Relaxed structures: GaSb/In0.1875Al0.125Ga0.6875Sb on InP0.6875Sb0.3125(001)

Each layer is strained to the substrate's lattice, and an alloy is one quasirandom cell.

Bulk In0.1875Al0.125Ga0.6875Sb, strained in its (001) plane (2 Al, 11 Ga, 3 In and 16 Sb atoms), relaxed in r2SCAN+rVV10:
32
Lattice="8.6069 0 0 0 8.6069 0 0 0 12.5999" pbc="T T T"
In 8.602 -0.001 0.8
Ga 4.306 4.309 0.78
Ga 8.604 4.307 0.778
In 4.307 8.606 0.798
Sb 2.138 4.306 2.326
Sb 6.468 4.309 2.329
Sb 2.151 0.003 2.536
Sb 6.455 0.002 2.543
Ga 2.131 2.218 3.959
Ga 6.474 2.22 3.961
Ga 2.131 6.395 3.958
Ga 6.475 6.395 3.959
Sb 0 2.176 5.534
Sb 4.302 2.254 5.455
Sb 4.304 6.355 5.45
Sb 8.604 6.434 5.53
Ga 4.305 4.308 7.075
Ga 8.606 4.307 7.08
In 4.306 8.604 7.083
Al 8.604 8.605 7.095
Sb 2.153 4.301 8.604
Sb 6.454 4.303 8.611
Sb 2.073 8.59 8.744
Sb 6.531 0 8.753
Al 2.146 2.192 10.216
Ga 6.47 2.204 10.217
Ga 2.139 6.391 10.212
Ga 6.466 6.4 10.214
Sb 4.315 2.239 11.747
Sb 4.303 6.372 11.736
Sb 8.603 2.247 11.762
Sb 8.606 6.362 11.755

A superlattice of the two layers (2 Al, 41 Ga, 5 In and 48 Sb atoms), relaxed in r2SCAN:
96
Lattice="8.6069 0 0 0 8.6069 0 0 0 37.292" pbc="T T T"
Ga 0.001 0.002 0.712
Ga 4.303 0.002 0.719
Ga 0.001 4.304 0.766
Ga 4.303 4.304 0.769
Sb 2.15 0.002 2.257
Sb 6.457 0.002 2.256
Sb 2.151 4.305 2.292
Sb 6.456 4.305 2.291
Ga 2.151 2.146 3.806
Ga 6.455 2.146 3.805
Ga 2.151 6.465 3.805
Ga 6.455 6.465 3.804
Sb 0 2.149 5.337
Sb 4.303 2.149 5.337
Sb 0 6.461 5.337
Sb 4.303 6.461 5.337
Ga 0 0.001 6.869
Ga 4.303 0.001 6.871
Ga 0 4.305 6.867
Ga 4.303 4.305 6.868
Sb 2.151 0.002 8.398
Sb 6.456 0.002 8.398
Sb 2.151 4.305 8.405
Sb 6.456 4.305 8.405
Ga 2.15 2.147 9.934
Ga 6.456 2.147 9.934
Ga 2.15 6.463 9.934
Ga 6.456 6.464 9.934
Sb 0 2.142 11.467
Sb 4.303 2.142 11.462
Sb 0 6.468 11.467
Sb 4.303 6.467 11.462
Ga -0.001 0.001 13.023
Ga 4.303 0.001 13.015
Ga -0.001 4.305 12.975
Ga 4.303 4.305 12.97
Sb 2.154 4.305 14.493
Sb 6.452 4.305 14.493
Sb 2.156 0.001 14.561
Sb 6.45 0.001 14.561
Ga 2.157 2.184 16.059
Ga 6.448 2.184 16.059
Ga 2.157 6.425 16.059
Ga 6.449 6.424 16.059
Sb 0 2.225 17.576
Sb 4.302 2.235 17.596
Sb -0.001 6.383 17.577
Sb 4.303 6.373 17.597
In 0 0.001 19.238
In 4.302 0.001 19.244
Ga 0 4.303 19.178
Ga 4.303 4.303 19.226
Sb 2.128 4.304 20.753
Sb 6.478 4.302 20.752
Sb 2.148 0.001 20.977
Sb 6.457 0.001 20.976
Ga 2.129 2.217 22.391
Ga 6.477 2.217 22.391
Ga 2.129 6.39 22.39
Ga 6.477 6.39 22.386
Sb 4.303 2.255 23.882
Sb 4.306 6.351 23.877
Sb -0.001 2.174 23.964
Sb 8.603 6.431 23.96
Ga 4.306 4.306 25.505
Ga 8.605 4.305 25.507
In 4.305 8.604 25.509
Al 8.604 8.602 25.519
Sb 2.152 4.3 27.027
Sb 6.456 4.301 27.035
Sb 2.07 8.591 27.168
Sb 6.534 8.605 27.176
Al 2.141 2.194 28.638
Ga 6.474 2.203 28.639
Ga 2.136 6.391 28.632
Ga 6.47 6.399 28.635
Sb 4.303 6.368 30.146
Sb 4.315 2.239 30.156
Sb 8.603 2.259 30.19
Sb 0 6.347 30.182
Ga 4.307 4.307 31.786
Ga 8.604 4.306 31.833
In 4.308 8.604 31.796
In 8.603 8.604 31.801
Sb 2.164 4.306 33.358
Sb 6.444 4.309 33.363
Sb 2.154 0.002 33.529
Sb 6.453 -0.001 33.536
Ga 2.156 2.198 34.969
Ga 6.451 2.199 34.972
Ga 2.156 6.414 34.969
Ga 6.451 6.413 34.977
Sb 0.001 2.182 36.499
Sb 4.303 2.179 36.507
Sb 0.002 6.428 36.5
Sb 4.302 6.43 36.509
